Relaxed surfaces of ZnCdSbAs (P212121)

Miller indices refer to the conventional cell with roughly a = 6.1 Å, b = 7.8 Å, c = 8.1 Å. A slab's termination, or an adsorbate's site, needn't be the most stable one. Unless it was free, the lattice is the bulk crystal's, which may come from another functional.

A (001) slab (8 As, 8 Cd, 8 Sb and 8 Zn atoms), relaxed in r2SCAN:
32
Lattice="6.0846 0 0 0 7.8307 0 0 0 28.8437" pbc="T T F"
Sb 3.801 3.406 7.29
As 5.259 7.463 7.394
Cd 6.061 5.07 7.947
Zn 3.253 1.013 8.012
As 2.233 4.442 9.142
Sb 0.826 0.644 9.191
Zn 5.486 2.847 9.439
Cd 3.599 6.627 9.523
Cd 2.678 2.814 11.206
Zn 0.284 6.986 11.334
As 3.972 0.512 11.597
Sb 5.273 4.533 11.56
As 0.909 3.41 13.205
Sb 2.271 7.169 13.232
Zn 3.251 4.688 13.403
Cd 5.851 1.038 13.515
Cd 0.234 4.953 15.329
Zn 2.834 0.773 15.44
Sb 3.813 3.254 15.612
As 5.176 7.326 15.639
As 2.112 4.427 17.246
Sb 0.811 0.617 17.284
Zn 5.801 3.07 17.509
Cd 3.407 6.729 17.638
Cd 2.485 2.711 19.321
Zn 0.598 6.762 19.404
As 3.851 0.526 19.702
Sb 5.259 4.56 19.653
Zn 2.832 4.928 20.832
Cd 0.023 1.155 20.897
As 0.826 3.548 21.45
Sb 2.283 7.321 21.554

A (100) slab (8 As, 8 Cd, 8 Sb and 8 Zn atoms), relaxed in r2SCAN:
32
Lattice="7.8307 0 0 0 8.1122 0 0 0 25.3172" pbc="T T F"
As 7.343 7.256 6.939
Sb 4.573 3.143 6.992
Cd 1.156 5.581 8.042
Zn 3.08 1.429 8.229
Cd 5.246 6.829 8.454
Zn 6.65 2.84 8.551
Sb 0.562 0.782 8.748
As 3.504 4.761 8.831
As 4.43 0.715 10.23
Sb 7.199 4.819 10.359
Cd 2.897 2.961 10.886
Zn 0.775 7.109 10.904
Zn 4.728 5.088 11.307
Cd 6.787 1.151 11.374
Sb 3.248 7.221 11.944
As 0.529 3.214 12.087
As 7.302 7.271 13.23
Sb 4.583 3.165 13.373
Cd 1.044 5.207 13.943
Zn 3.103 1.031 14.011
Zn 7.056 3.053 14.413
Cd 4.934 7.017 14.432
Sb 0.632 0.763 14.958
As 3.4 4.771 15.087
As 4.327 0.705 16.486
Sb 7.269 4.838 16.569
Zn 1.181 6.896 16.766
Cd 2.585 2.772 16.864
Zn 4.751 5.485 17.088
Cd 6.675 1.525 17.275
Sb 3.258 7.199 18.325
As 0.488 3.2 18.378

A (010) slab (8 As, 8 Cd, 8 Sb and 8 Zn atoms), relaxed in r2SCAN:
32
Lattice="6.0846 0 0 0 8.1122 0 0 0 28.2554" pbc="T T F"
Sb 2.038 3.239 7.151
As 5.108 0.632 7.366
Zn 0.066 4.694 8.146
Cd 3.222 7.114 8.145
As 3.783 4.522 8.717
Sb 0.541 7.176 8.921
Zn 3.604 1.828 8.967
Cd 0.562 2.068 9.302
Cd 2.715 5.126 11.08
Zn 5.763 7.145 11.421
Sb 3.789 0.955 11.532
As 0.865 3.174 11.719
As 2.063 7.335 12.521
Sb 5.214 4.868 12.738
Zn 3.122 3.054 13.045
Cd 0.133 1.123 13.35
Cd 3.175 6.989 14.905
Zn 0.08 5.058 15.211
Sb 2.171 3.244 15.518
As 5.105 0.777 15.734
As 3.908 4.938 16.536
Sb 0.747 7.157 16.724
Zn 2.721 0.967 16.835
Cd 5.758 2.986 17.175
Cd 3.605 6.044 18.953
Sb 3.583 0.936 19.335
Zn 0.562 6.285 19.288
As 0.741 3.59 19.539
Cd 0.18 0.999 20.111
Zn 3.109 3.418 20.109
As 2.066 7.48 20.889
Sb 5.08 4.873 21.104

A (111) slab (12 As, 12 Cd, 12 Sb and 12 Zn atoms), relaxed in r2SCAN with the first 19 atoms held:
48
Lattice="9.9168 0 0 3.7333 9.4283 0 0 0 26.604" pbc="T T F"
Zn 8.776 4.508 11.146
Cd 9.966 1.888 11.324
Cd 3.326 4.529 11.37
As 2.618 1.911 11.965
Cd 7.175 8.775 12.161
Zn 11.641 8.569 12.25
Sb 10.272 6.177 12.623
Sb 4.285 8.051 12.803
Sb 6.411 1.237 13.003
As 8.351 2.984 13.3
As 4.149 5.59 13.713
Cd 6.718 5.017 14.001
As 8.333 7.276 14.012
Zn 11.622 4.865 14.516
Sb 2.482 2.296 14.56
Zn 5.062 9.247 15.077
Zn 5.042 2.06 15.28
Cd 9.509 2.08 15.504
Cd 9.966 8.868 15.458
As 6.263 4.4 7.632
Cd 4.068 5.788 7.864
Cd 8.257 5.95 8.161
Sb 4.193 8.679 8.295
Sb 4.286 1.124 8.479
Cd 6.98 1.984 8.511
Zn 1.718 1.531 8.576
Sb 10.106 3.69 8.812
As 11.907 5.491 9.341
As 7.912 8.171 9.568
As 8.44 0.242 9.806
Cd 10.451 7.598 9.943
Zn 5.432 7.427 10.295
Sb 6.166 4.752 10.363
Zn 4.964 2.168 10.89
As 12.554 8.857 16.189
Zn 7.867 6.014 16.308
Cd 3.365 6.184 16.29
Sb 6.431 3.783 16.869
Sb 10.371 5.604 16.903
Sb 6.505 8.134 16.977
As 4.689 0.374 17.588
Cd 3.107 2.663 17.925
As 10.418 3.178 17.913
Zn 8.215 2.26 18.2
Zn 10.181 8.016 18.232
As 4.511 4.904 18.358
Zn 4.598 7.471 18.592
Sb 12.42 9.137 18.876
